Relaxed structures from a DFT study of a regular Si-O bond near the interface of HfO2/SiO2 on Si(001)

They can include metastable forms and reference structures, such as a clean host or a free molecule. Learned potentials proposed many of the starting structures, and made any amorphous part.

A reaction's end (H6Hf33O130Si122), relaxed in r2SCAN:
291
Lattice="10.8885 0 0 0 10.8885 0 1.0762 -0.3654 37.9438" pbc="T T T"
O 2.861 2.734 0.13
O 8.324 8.117 0.183
Si 9.469 9.272 0.245
Si 4.042 3.859 0.271
Si 1.599 1.738 0.405
Si 2.012 7.052 0.36
Si 4.111 9.392 0.402
Si 7.207 6.975 0.48
Si 7.519 1.802 0.552
Si 9.191 3.583 0.589
Si 0.25 8.152 1.526
Si 2.834 0.056 1.599
Si 5.683 2.785 1.638
Si 8.494 0.025 1.699
Si 3.038 5.468 1.705
Si 5.641 8.201 1.728
Si 0.109 2.771 1.84
Si 8.316 5.389 1.781
Si 4.28 1.383 2.962
Si 9.793 6.8 2.982
Si 1.538 9.535 2.985
Si 7.043 9.579 3.032
Si 6.935 4.108 3.145
Si 1.57 4.164 3.057
Si 4.351 6.809 3.115
Si 9.792 1.3 3.18
Si 5.638 0.032 4.37
Si 2.937 2.744 4.363
Si 8.357 2.711 4.428
Si 0.223 5.496 4.427
Si 2.92 8.194 4.373
Si 8.412 8.172 4.355
Si 5.654 5.472 4.521
Si 0.265 10.842 4.48
Si 1.615 1.378 5.777
Si 6.989 1.368 5.771
Si 4.259 4.087 5.79
Si 9.742 4.097 5.763
Si 7.066 6.842 5.793
Si 1.576 6.851 5.772
Si 4.293 9.548 5.752
Si 9.742 9.504 5.784
Si 2.959 0.024 7.149
Si 8.369 0.002 7.105
Si 0.222 2.734 7.122
Si 5.644 2.736 7.128
Si 2.917 5.477 7.125
Si 5.67 8.196 7.128
Si 8.401 5.455 7.153
Si 0.213 8.165 7.153
Si 4.322 1.385 8.515
Si 9.724 1.367 8.468
Si 1.569 4.121 8.485
Si 7.007 4.089 8.489
Si 4.302 6.815 8.485
Si 9.752 6.813 8.529
Si 1.577 9.534 8.491
Si 7.035 9.552 8.498
Si 11.064 -0.016 9.823
Si 8.354 2.713 9.845
Si 2.963 2.79 9.831
Si 5.701 0.031 9.863
Si 11.104 5.449 9.88
Si 5.656 5.452 9.856
Si 2.958 8.186 9.85
Si 8.375 8.181 9.873
Si 1.571 1.385 11.069
Si 9.689 4.09 11.193
Si 1.592 6.827 11.214
Si 6.996 6.82 11.222
Si 4.36 9.542 11.194
Si 7.034 1.366 11.283
Si 4.325 4.111 11.27
Si 9.713 9.542 11.263
Si 2.974 0.091 12.403
Si 11.069 2.661 12.428
Si 2.972 5.521 12.602
Si 8.345 5.464 12.579
Si 5.687 8.189 12.63
Si 11.116 8.179 12.578
Si 8.336 -0.033 12.693
Si 5.685 2.735 12.659
Si 1.536 4.047 13.708
Si 1.675 9.613 13.749
Si 4.286 1.318 13.934
Si 9.795 1.329 13.923
Si 9.74 6.82 13.935
Si 7.019 4.125 14.04
Si 4.259 6.926 14.047
Si 7.009 9.489 14.155
Si 2.629 2.525 15.066
Si 10.947 5.187 15.075
Si 0.565 0.191 15.167
Si 8.741 2.968 15.191
Si 3.284 8.779 15.226
Si 5.101 10.406 15.243
Si 5.853 5.776 15.317
Si 8.248 7.854 15.462
O 1.573 1.399 15.614
O 9.855 4.087 15.68
O 7.064 6.775 15.773
H 0.853 5.812 16.156
O 3.056 3.345 16.404
O 8.204 2.179 16.519
H 5.375 -0.052 16.646
O 11.206 10.256 16.57
O 5.103 5.439 16.728
O 2.499 8.66 16.697
O 8.918 8.114 16.949
Si 1.29 9.372 17.543
O 6.479 3.562 17.836
Si 7.866 2.736 18.002
Si 2.59 3.39 17.954
O 10.039 5.931 17.982
O 1.07 3.991 18.082
Si 5.315 4.646 18.112
Si 9.79 7.52 18.194
O 11.229 8.259 18.233
O 9.222 3.499 18.497
O 2.682 1.904 18.559
O 3.83 4.213 18.634
Si 10.503 4.515 18.647
O 1.973 10.27 18.704
O 7.442 1.551 18.987
H 5.086 8.461 19.125
O 5.955 5.551 19.295
H 5.064 7.739 19.349
Si 2.076 0.776 19.529
O 9.002 7.755 19.621
O 0.577 1.302 19.894
O 6.677 10.124 19.988
O 10.72 4.767 20.218
Si 7.539 0.591 20.269
O 9.135 0.295 20.438
Si 6.38 5.181 20.818
O 2.944 0.598 20.874
Si 10.4 1.059 21.06
O 7.826 4.533 21.092
Si 9.182 8.005 21.219
Hf 5.977 8.811 21.267
O 5.273 4.15 21.44
O 6.358 6.661 21.506
O 10.347 8.969 21.595
O 7.085 1.254 21.66
O 3.262 5.775 21.665
Hf 9.719 4.484 21.833
O 10.041 2.439 21.908
O 4.148 8.25 21.956
O 7.829 8.576 22.028
O 9.308 6.595 22.072
O 1.545 7.708 22.149
O 2.833 3.157 22.168
Si 3.879 4.372 22.197
O 11.048 0.296 22.337
Si 3.004 7.189 22.392
O 5.391 10.293 22.559
Hf 3.14 1.043 22.796
O 11.291 4.837 23.148
Hf 0.683 9.245 23.127
Hf 7.567 6.648 23.329
O 2.57 9.97 23.291
Hf 6.567 0.86 23.533
O 4.893 1.972 23.582
O 1.585 1.826 23.744
O 6.464 5.015 23.819
O 3.832 4.606 23.853
O 8.855 4.875 23.946
Hf 10.429 1.549 23.964
O 8.406 1.99 24.012
O 3.328 7.199 24.063
O 5.874 7.613 24.06
Hf 4.44 9.193 24.106
Hf 1.837 3.839 24.18
Hf 10.42 6.042 24.738
O 11.453 7.835 24.66
O 10.626 10.607 24.732
O 8.718 7.459 24.785
O 6.214 10.151 24.883
Hf 7.499 3.614 25.012
Hf 5.034 5.925 24.993
O 3.709 0.351 25.052
O 10.989 3.086 25.261
O 6.572 1.677 25.543
O 1.367 5.488 25.477
Hf 4.533 2.206 25.721
O 2.709 3.021 25.904
O 5.583 4.016 25.931
Hf 2.15 7.324 26.01
O 3.706 8.783 26.017
O 6.694 6.273 26.33
O 3.753 6.028 26.514
O 8.594 9.774 26.52
O 9.774 5.999 26.61
Hf 6.809 -0.24 26.749
O 1.446 0.781 26.844
Hf 8.288 7.591 26.783
Hf 10.513 10.424 26.788
O 7.988 3.76 26.906
O 1.272 9.125 26.866
Hf 3.013 10.479 26.894
O 9.916 1.457 27.029
Hf 0.932 2.721 27.159
O 4.683 0.892 27.349
O 6.484 8.822 27.554
Hf 6.503 4.918 27.896
O 9.965 7.949 28.018
O 1.94 6.911 28.074
O 7.258 1.134 28.187
O 10.38 3.917 28.202
O 2.231 3.798 28.322
Hf 8.868 2.496 28.375
O 4.897 3.67 28.455
Hf 3.371 5.478 28.496
O 8.015 6.176 28.554
Hf 9.946 5.859 28.75
O 5.217 6.392 28.851
O 2.766 9.726 28.859
O 10.611 10.339 28.871
Hf 0.827 8.517 28.973
Hf 5.589 1.879 29.203
O 0.918 1.871 29.346
O 7.292 3.471 29.403
Hf 5.757 8.335 29.386
O 5.399 10.491 29.66
O 3.719 1.511 29.895
O 11.06 6.942 30.111
Hf 2.349 2.974 30.201
O 9.27 1.882 30.27
O 2.898 5.116 30.383
O 7.373 8.213 30.365
Hf 3.592 10.366 30.516
Hf 10.892 0.494 30.581
O 9.53 4.668 30.739
O 4.394 8.475 30.885
O 0.919 9.366 30.881
O 5.844 2.502 31.236
Hf 7.921 3.247 31.392
O 1.936 0.863 31.603
O 1.048 3.691 31.654
Si 7.704 8.409 31.934
Si 10.57 4.508 31.957
O 3.496 3.383 32.07
O 7.064 4.93 32.072
Hf 11.158 7.871 32.133
O 9.165 7.847 32.196
O 9.874 0.094 32.273
O 2.387 7.215 32.255
O 7.454 9.955 32.311
Si 4.824 2.599 32.51
Hf 2.507 5.187 32.459
O 7.803 1.71 32.627
O 11.228 5.819 32.62
O 3.199 9.84 32.696
O 6.494 7.593 32.751
Si 8.402 0.249 32.919
O 4.251 1.117 32.884
O 4.717 5.947 32.942
Si 2.737 0.477 32.99
Hf 4.048 7.956 32.953
O 9.752 3.596 33.062
Si 6.367 5.94 33.088
O 5.436 3.315 33.843
O 11.19 8.722 33.924
O 1.916 0.78 34.312
O 2.429 5.202 34.421
O 8.257 0.068 34.543
O 7.179 5.838 34.502
Si 9.974 3.442 34.723
O 3.407 7.622 34.812
O 11.499 2.886 35.064
O 9.25 7.47 35.235
O 3.479 2.542 35.324
O 8.779 2.515 35.253
O 9.631 4.917 35.277
Si 1.948 1.96 35.437
Si 5.107 2.798 35.37
Si 2.434 6.458 35.437
Si 10.747 8.142 35.354
O 6.191 1.57 35.52
Si 8.477 6.063 35.465
Si 7.805 1.244 35.554
O 11.815 6.985 35.728
O 5.436 3.809 36.61
O 10.8 9.229 36.593
O 1.857 1.272 36.903
O 2.865 5.892 36.901
O 7.858 5.998 36.967
O 8.154 0.783 37.054
H 5.837 9.599 37.136
H 10.755 3.643 37.205
O 4.106 7.89 37.869

A reaction's end (H6Hf33O130Si122), relaxed in r2SCAN:
291
Lattice="10.8885 0 0 0 10.8885 0 1.0762 -0.3654 37.9438" pbc="T T T"
O 2.861 2.734 0.13
O 8.324 8.117 0.182
Si 9.469 9.272 0.245
Si 4.041 3.859 0.271
Si 1.598 1.738 0.404
Si 2.011 7.052 0.36
Si 4.111 9.392 0.402
Si 7.207 6.975 0.48
Si 7.519 1.802 0.552
Si 9.19 3.583 0.588
Si 0.25 8.152 1.526
Si 2.834 0.056 1.599
Si 5.683 2.785 1.638
Si 8.493 0.024 1.698
Si 3.038 5.468 1.705
Si 5.641 8.2 1.728
Si 0.109 2.771 1.84
Si 8.316 5.389 1.781
Si 4.28 1.382 2.961
Si 9.793 6.799 2.982
Si 1.538 9.535 2.984
Si 7.043 9.578 3.031
Si 6.935 4.108 3.145
Si 1.57 4.164 3.057
Si 4.351 6.809 3.114
Si 9.792 1.3 3.18
Si 5.638 0.032 4.37
Si 2.937 2.744 4.363
Si 8.357 2.71 4.428
Si 0.223 5.495 4.427
Si 2.92 8.194 4.373
Si 8.412 8.172 4.355
Si 5.654 5.472 4.521
Si 0.265 10.842 4.48
Si 1.615 1.377 5.776
Si 6.989 1.367 5.771
Si 4.259 4.086 5.79
Si 9.742 4.096 5.763
Si 7.066 6.842 5.793
Si 1.576 6.85 5.771
Si 4.293 9.547 5.752
Si 9.743 9.503 5.784
Si 2.96 0.023 7.149
Si 8.37 0.001 7.104
Si 0.222 2.733 7.122
Si 5.645 2.735 7.128
Si 2.918 5.476 7.125
Si 5.67 8.196 7.128
Si 8.401 5.455 7.152
Si 0.213 8.164 7.153
Si 4.323 1.385 8.515
Si 9.725 1.366 8.468
Si 1.569 4.12 8.485
Si 7.007 4.088 8.489
Si 4.302 6.814 8.485
Si 9.752 6.812 8.529
Si 1.578 9.534 8.49
Si 7.035 9.551 8.498
Si 11.065 -0.016 9.823
Si 8.355 2.712 9.845
Si 2.964 2.789 9.831
Si 5.701 0.03 9.863
Si 11.105 5.448 9.88
Si 5.657 5.451 9.856
Si 2.958 8.185 9.85
Si 8.375 8.181 9.873
Si 1.571 1.384 11.069
Si 9.69 4.089 11.193
Si 1.592 6.826 11.214
Si 6.997 6.819 11.222
Si 4.361 9.541 11.194
Si 7.034 1.365 11.283
Si 4.326 4.11 11.27
Si 9.714 9.541 11.263
Si 2.974 0.09 12.402
Si 11.07 2.661 12.428
Si 2.973 5.52 12.602
Si 8.345 5.464 12.579
Si 5.687 8.188 12.629
Si 11.117 8.178 12.578
Si 8.337 -0.034 12.693
Si 5.686 2.735 12.659
Si 1.536 4.046 13.708
Si 1.675 9.612 13.749
Si 4.287 1.318 13.934
Si 9.795 1.329 13.923
Si 9.741 6.819 13.935
Si 7.019 4.124 14.039
Si 4.26 6.925 14.047
Si 7.01 9.488 14.155
Si 2.63 2.524 15.066
Si 10.948 5.187 15.075
Si 0.565 0.191 15.167
Si 8.741 2.968 15.19
Si 3.284 8.778 15.226
Si 5.101 10.405 15.243
Si 5.854 5.776 15.317
Si 8.248 7.853 15.462
O 1.574 1.398 15.613
O 9.855 4.086 15.68
O 7.064 6.774 15.773
H 0.854 5.812 16.155
O 3.056 3.345 16.404
O 8.203 2.18 16.519
H 5.376 -0.053 16.646
O 11.207 10.256 16.569
O 5.103 5.439 16.728
O 2.5 8.66 16.697
O 8.918 8.114 16.949
Si 1.29 9.372 17.543
O 6.479 3.562 17.837
Si 7.865 2.736 18.002
Si 2.59 3.39 17.954
O 10.039 5.931 17.982
O 1.069 3.991 18.082
Si 5.314 4.647 18.112
Si 9.79 7.52 18.193
O 11.23 8.259 18.233
O 9.222 3.499 18.497
O 2.682 1.904 18.559
O 3.83 4.213 18.634
Si 10.503 4.515 18.647
O 1.973 10.27 18.704
O 7.442 1.55 18.987
H 5.082 8.469 19.123
O 5.954 5.552 19.294
H 5.053 7.748 19.349
Si 2.075 0.776 19.529
O 9.001 7.756 19.621
O 0.576 1.302 19.894
O 6.676 10.125 19.988
O 10.72 4.767 20.218
Si 7.539 0.591 20.269
O 9.134 0.295 20.438
Si 6.38 5.182 20.818
O 2.943 0.598 20.875
Si 10.4 1.059 21.06
O 7.825 4.534 21.092
Si 9.182 8.005 21.219
Hf 5.976 8.811 21.267
O 5.273 4.151 21.44
O 6.357 6.662 21.505
O 10.346 8.97 21.595
O 7.085 1.255 21.66
O 3.261 5.775 21.665
Hf 9.718 4.485 21.833
O 10.04 2.44 21.908
O 4.147 8.251 21.956
O 7.828 8.576 22.027
O 9.307 6.595 22.072
O 1.544 7.709 22.149
O 2.833 3.158 22.168
Si 3.879 4.372 22.197
O 11.048 0.297 22.337
Si 3.003 7.19 22.392
O 5.39 10.293 22.559
Hf 3.139 1.044 22.796
O 11.29 4.837 23.148
Hf 0.682 9.245 23.127
Hf 7.566 6.648 23.328
O 2.569 9.971 23.292
Hf 6.567 0.86 23.533
O 4.892 1.972 23.581
O 1.584 1.827 23.744
O 6.463 5.016 23.819
O 3.832 4.606 23.853
O 8.854 4.875 23.946
Hf 10.429 1.55 23.964
O 8.405 1.991 24.012
O 3.327 7.199 24.063
O 5.873 7.614 24.06
Hf 4.44 9.194 24.106
Hf 1.836 3.84 24.18
Hf 10.419 6.043 24.738
O 11.453 7.836 24.66
O 10.625 10.608 24.731
O 8.717 7.459 24.785
O 6.213 10.152 24.883
Hf 7.499 3.615 25.012
Hf 5.033 5.926 24.993
O 3.709 0.352 25.051
O 10.988 3.086 25.261
O 6.571 1.677 25.542
O 1.367 5.488 25.477
Hf 4.533 2.207 25.721
O 2.708 3.022 25.904
O 5.582 4.017 25.931
Hf 2.15 7.325 26.01
O 3.706 8.783 26.017
O 6.693 6.274 26.33
O 3.752 6.029 26.514
O 8.593 9.775 26.519
O 9.774 6 26.61
Hf 6.808 -0.239 26.749
O 1.446 0.782 26.844
Hf 8.287 7.592 26.783
Hf 10.512 10.425 26.787
O 7.988 3.761 26.906
O 1.271 9.125 26.866
Hf 3.012 10.48 26.894
O 9.915 1.458 27.029
Hf 0.931 2.721 27.159
O 4.683 0.893 27.349
O 6.483 8.823 27.553
Hf 6.502 4.918 27.896
O 9.965 7.95 28.017
O 1.939 6.912 28.073
O 7.257 1.135 28.186
O 10.379 3.918 28.202
O 2.23 3.799 28.322
Hf 8.867 2.497 28.375
O 4.896 3.671 28.455
Hf 3.371 5.478 28.495
O 8.014 6.177 28.554
Hf 9.945 5.859 28.75
O 5.217 6.393 28.851
O 2.765 9.726 28.858
O 10.611 10.34 28.871
Hf 0.827 8.518 28.973
Hf 5.589 1.879 29.203
O 0.917 1.872 29.345
O 7.291 3.472 29.403
Hf 5.756 8.335 29.386
O 5.399 10.492 29.66
O 3.718 1.511 29.895
O 11.059 6.943 30.111
Hf 2.348 2.975 30.2
O 9.27 1.884 30.27
O 2.897 5.117 30.383
O 7.372 8.214 30.365
Hf 3.591 10.367 30.515
Hf 10.891 0.495 30.581
O 9.529 4.669 30.739
O 4.393 8.476 30.885
O 0.919 9.367 30.88
O 5.844 2.503 31.236
Hf 7.92 3.248 31.392
O 1.935 0.864 31.603
O 1.047 3.692 31.654
Si 7.703 8.41 31.934
Si 10.569 4.509 31.957
O 3.495 3.384 32.069
O 7.064 4.931 32.072
Hf 11.157 7.872 32.133
O 9.165 7.848 32.195
O 9.874 0.095 32.273
O 2.387 7.216 32.255
O 7.454 9.957 32.311
Si 4.824 2.6 32.51
Hf 2.507 5.188 32.459
O 7.803 1.711 32.627
O 11.227 5.82 32.62
O 3.198 9.841 32.695
O 6.494 7.593 32.751
Si 8.401 0.25 32.918
O 4.25 1.119 32.884
O 4.716 5.948 32.942
Si 2.736 0.479 32.99
Hf 4.047 7.957 32.952
O 9.751 3.597 33.062
Si 6.366 5.941 33.088
O 5.435 3.316 33.843
O 11.189 8.723 33.923
O 1.915 0.781 34.312
O 2.428 5.203 34.421
O 8.256 0.069 34.542
O 7.178 5.839 34.502
Si 9.973 3.443 34.722
O 3.406 7.623 34.811
O 11.499 2.887 35.064
O 9.249 7.471 35.235
O 3.479 2.543 35.324
O 8.778 2.516 35.253
O 9.63 4.918 35.277
Si 1.947 1.961 35.436
Si 5.106 2.799 35.37
Si 2.433 6.459 35.436
Si 10.746 8.142 35.354
O 6.19 1.571 35.519
Si 8.477 6.064 35.465
Si 7.804 1.245 35.553
O 11.814 6.986 35.727
O 5.436 3.809 36.61
O 10.8 9.23 36.593
O 1.857 1.273 36.903
O 2.864 5.892 36.9
O 7.857 5.999 36.967
O 8.153 0.784 37.053
H 5.836 9.598 37.135
H 10.755 3.643 37.205
O 4.106 7.89 37.869

A reaction's end (H6Hf33O130Si122), relaxed in r2SCAN:
291
Lattice="10.8885 0 0 0 10.8885 0 1.0762 -0.3654 37.9438" pbc="T T T"
O 2.854 2.703 0.13
O 8.315 8.09 0.183
Si 9.459 9.245 0.245
Si 4.032 3.83 0.272
Si 1.589 1.709 0.396
Si 1.999 7.018 0.354
Si 4.102 9.357 0.391
Si 7.508 1.77 0.544
Si 7.197 6.948 0.474
Si 9.18 3.547 0.579
Si 0.237 8.116 1.517
Si 2.822 0.02 1.582
Si 5.671 2.748 1.629
Si 8.477 -0.009 1.693
Si 3.021 5.433 1.7
Si 5.627 8.165 1.72
Si 0.095 2.733 1.833
Si 8.304 5.354 1.765
Si 4.267 1.342 2.946
Si 1.555 4.124 3.047
Si 9.78 6.759 2.968
Si 1.527 9.497 2.968
Si 7.028 9.54 3.023
Si 6.926 4.069 3.127
Si 4.337 6.771 3.104
Si 9.778 1.262 3.171
Si 2.921 2.698 4.346
Si 8.396 8.125 4.339
Si 5.619 -0.011 4.357
Si 8.34 2.671 4.413
Si 0.204 5.453 4.413
Si 2.903 8.153 4.358
Si 5.642 5.426 4.499
Si 0.251 10.797 4.462
Si 9.724 4.051 5.747
Si 4.275 9.502 5.737
Si 1.6 1.328 5.758
Si 6.97 1.325 5.752
Si 4.25 4.038 5.764
Si 1.559 6.807 5.753
Si 7.05 6.79 5.773
Si 9.728 9.456 5.761
Si 2.936 -0.029 7.135
Si 8.353 -0.046 7.074
Si 0.203 2.681 7.097
Si 5.62 2.682 7.111
Si 2.91 5.428 7.09
Si 8.38 5.403 7.137
Si 5.65 8.14 7.101
Si 11.081 8.117 7.134
Si 9.707 1.308 8.442
Si 1.567 4.065 8.438
Si 4.297 1.329 8.501
Si 6.986 4.028 8.469
Si 4.279 6.763 8.461
Si 9.731 6.764 8.508
Si 1.553 9.482 8.477
Si 7.018 9.497 8.455
Si 11.038 -0.07 9.812
Si 5.677 -0.048 9.825
Si 8.331 2.64 9.817
Si 2.925 2.729 9.811
Si 5.632 5.394 9.825
Si 11.113 5.393 9.82
Si 2.93 8.127 9.833
Si 8.353 8.144 9.843
Si 1.535 1.327 11.07
Si 9.714 4.022 11.105
Si 7.016 1.258 11.246
Si 4.295 4.05 11.231
Si 1.561 6.767 11.194
Si 6.97 6.778 11.171
Si 4.333 9.48 11.173
Si 9.686 9.491 11.257
Si 2.952 0.031 12.39
Si 11.008 2.59 12.426
Si 8.405 5.435 12.431
Si 5.656 2.637 12.571
Si 2.939 5.454 12.575
Si 5.642 8.111 12.609
Si 11.089 8.126 12.567
Si 8.298 -0.117 12.715
Si 1.488 3.987 13.675
Si 1.647 9.558 13.742
Si 7.104 4.042 13.768
Si 4.269 1.261 13.919
Si 9.697 6.763 13.907
Si 9.719 1.285 13.965
Si 4.209 6.856 14.04
Si 6.95 9.372 14.165
Si 2.575 2.457 15.023
Si 10.919 5.149 15.045
Si 5.883 5.549 15.027
Si 0.519 0.147 15.147
Si 8.667 2.978 15.202
Si 5.066 10.342 15.243
Si 3.239 8.73 15.251
Si 8.144 7.681 15.47
O 1.545 1.341 15.61
O 9.818 4.069 15.657
O 7.004 6.519 15.742
H 4.337 4.105 16.078
H 0.828 5.786 16.117
O 5.222 4.546 16.202
O 3.018 3.317 16.355
O 11.135 10.232 16.547
H 5.352 -0.109 16.639
O 7.995 2.393 16.562
O 2.435 8.658 16.712
O 8.812 7.989 16.947
H 5.172 6.421 17.499
Si 1.233 9.4 17.552
Si 2.655 3.468 17.958
O 10.067 5.93 17.999
Si 7.844 2.981 18.081
O 1.137 4.056 18.091
O 6.739 4.143 18.071
Si 5.366 5.094 18.116
Si 9.742 7.501 18.208
O 11.147 8.309 18.244
O 9.349 3.459 18.522
O 3.893 4.378 18.459
O 2.754 1.999 18.608
Si 10.568 4.536 18.683
O 1.925 10.364 18.656
O 7.298 1.78 19.02
Si 2.087 0.847 19.525
O 5.758 5.761 19.57
O 8.957 7.737 19.638
O 0.602 1.394 19.906
O 6.664 10.218 19.97
Si 7.495 0.723 20.229
O 10.774 4.823 20.249
O 9.108 0.452 20.323
O 2.944 0.624 20.872
Si 6.382 5.254 20.943
Si 10.377 1.141 21.029
O 7.854 4.611 21.109
Si 9.205 8.046 21.225
Hf 6.041 8.883 21.284
O 10.415 8.991 21.497
O 5.345 4.165 21.594
O 7.093 1.309 21.673
O 3.306 5.793 21.701
O 6.433 6.73 21.67
Hf 9.735 4.553 21.848
O 10.043 2.508 21.91
O 4.208 8.279 21.927
O 7.889 8.684 22.041
O 9.338 6.666 22.129
O 1.601 7.752 22.126
O 2.861 3.195 22.2
O 10.969 0.325 22.308
Si 3.917 4.401 22.261
Si 3.057 7.229 22.383
O 5.438 10.322 22.573
Hf 3.154 1.082 22.794
Hf 0.705 9.276 23.082
O 11.309 4.885 23.168
O 2.585 10.009 23.271
Hf 7.601 6.706 23.409
Hf 6.596 0.911 23.546
O 4.907 1.998 23.597
O 1.58 1.846 23.719
Hf 10.431 1.577 23.949
O 3.841 4.636 23.913
O 6.494 5.065 23.876
O 8.417 2.04 24.022
O 8.878 4.931 23.984
O 3.367 7.25 24.059
O 5.904 7.673 24.147
Hf 4.466 9.235 24.123
Hf 1.84 3.867 24.19
O 11.495 7.876 24.631
O 10.641 10.638 24.723
Hf 10.448 6.093 24.757
O 8.772 7.537 24.839
O 6.226 10.208 24.898
Hf 7.521 3.658 25.044
Hf 5.054 5.97 25.026
O 3.713 0.379 25.053
O 11.004 3.11 25.261
O 1.39 5.525 25.491
O 6.59 1.724 25.558
Hf 4.548 2.246 25.721
O 2.714 3.037 25.908
O 5.597 4.052 25.972
Hf 2.169 7.367 26.01
O 3.723 8.822 26.027
O 6.725 6.301 26.36
O 3.766 6.077 26.533
O 8.606 9.817 26.546
O 9.805 6.033 26.633
Hf 6.82 -0.205 26.766
O 1.455 0.81 26.848
Hf 8.305 7.632 26.82
Hf 10.53 10.461 26.779
O 8.009 3.794 26.936
O 1.28 9.152 26.867
Hf 3.026 10.517 26.899
O 9.926 1.49 27.034
Hf 0.938 2.749 27.159
O 4.694 0.929 27.352
O 6.496 8.853 27.564
Hf 6.517 4.946 27.925
O 9.97 7.98 28.048
O 1.947 6.944 28.077
O 7.267 1.165 28.203
O 10.396 3.939 28.217
O 2.241 3.825 28.321
Hf 8.883 2.521 28.389
O 4.902 3.705 28.488
Hf 3.377 5.508 28.502
O 8.033 6.196 28.583
Hf 9.963 5.879 28.763
O 5.224 6.421 28.864
O 2.774 9.753 28.862
O 10.629 10.369 28.869
Hf 0.838 8.543 28.976
Hf 5.596 1.908 29.211
O 0.926 1.896 29.349
O 7.301 3.489 29.419
Hf 5.758 8.363 29.391
O 5.404 10.514 29.664
O 3.724 1.532 29.899
O 11.079 6.961 30.122
Hf 2.358 2.999 30.196
O 9.281 1.902 30.285
O 2.893 5.144 30.386
O 7.375 8.228 30.366
Hf 3.597 10.388 30.52
Hf 10.901 0.514 30.582
O 9.537 4.683 30.75
O 4.398 8.497 30.894
O 0.927 9.386 30.886
O 5.854 2.509 31.247
Hf 7.931 3.259 31.402
O 1.942 0.876 31.604
O 1.056 3.705 31.659
Si 7.706 8.421 31.934
Si 10.577 4.52 31.965
O 3.507 3.404 32.063
O 7.064 4.942 32.07
Hf 11.161 7.886 32.13
O 9.168 7.86 32.197
O 9.88 0.099 32.271
O 2.388 7.233 32.263
O 7.455 9.968 32.306
Si 4.827 2.613 32.512
Hf 2.512 5.204 32.456
O 7.812 1.721 32.638
O 11.232 5.833 32.628
O 3.202 9.854 32.705
O 6.497 7.605 32.754
Si 8.408 0.256 32.914
O 4.249 1.135 32.889
O 4.716 5.961 32.939
Si 2.737 0.49 32.992
Hf 4.048 7.972 32.958
O 9.757 3.603 33.067
Si 6.366 5.953 33.084
O 5.434 3.326 33.849
O 11.188 8.728 33.929
O 1.907 0.786 34.309
O 2.43 5.198 34.418
O 8.263 0.065 34.538
O 7.175 5.842 34.498
Si 9.973 3.442 34.726
O 3.408 7.62 34.819
O 11.499 2.891 35.069
O 9.247 7.466 35.237
O 3.477 2.538 35.329
O 8.781 2.511 35.259
O 9.627 4.915 35.283
Si 1.944 1.96 35.435
Si 5.104 2.794 35.368
Si 2.432 6.452 35.433
Si 10.745 8.137 35.353
Si 7.804 1.238 35.545
O 6.19 1.566 35.512
Si 8.472 6.06 35.461
O 11.814 6.981 35.727
O 5.431 3.794 36.617
O 10.792 9.216 36.599
O 1.848 1.26 36.896
O 2.853 5.865 36.894
O 8.145 0.761 37.043
O 7.844 5.986 36.959
H 5.83 9.559 37.123
H 10.749 3.604 37.198
O 4.096 7.855 37.868
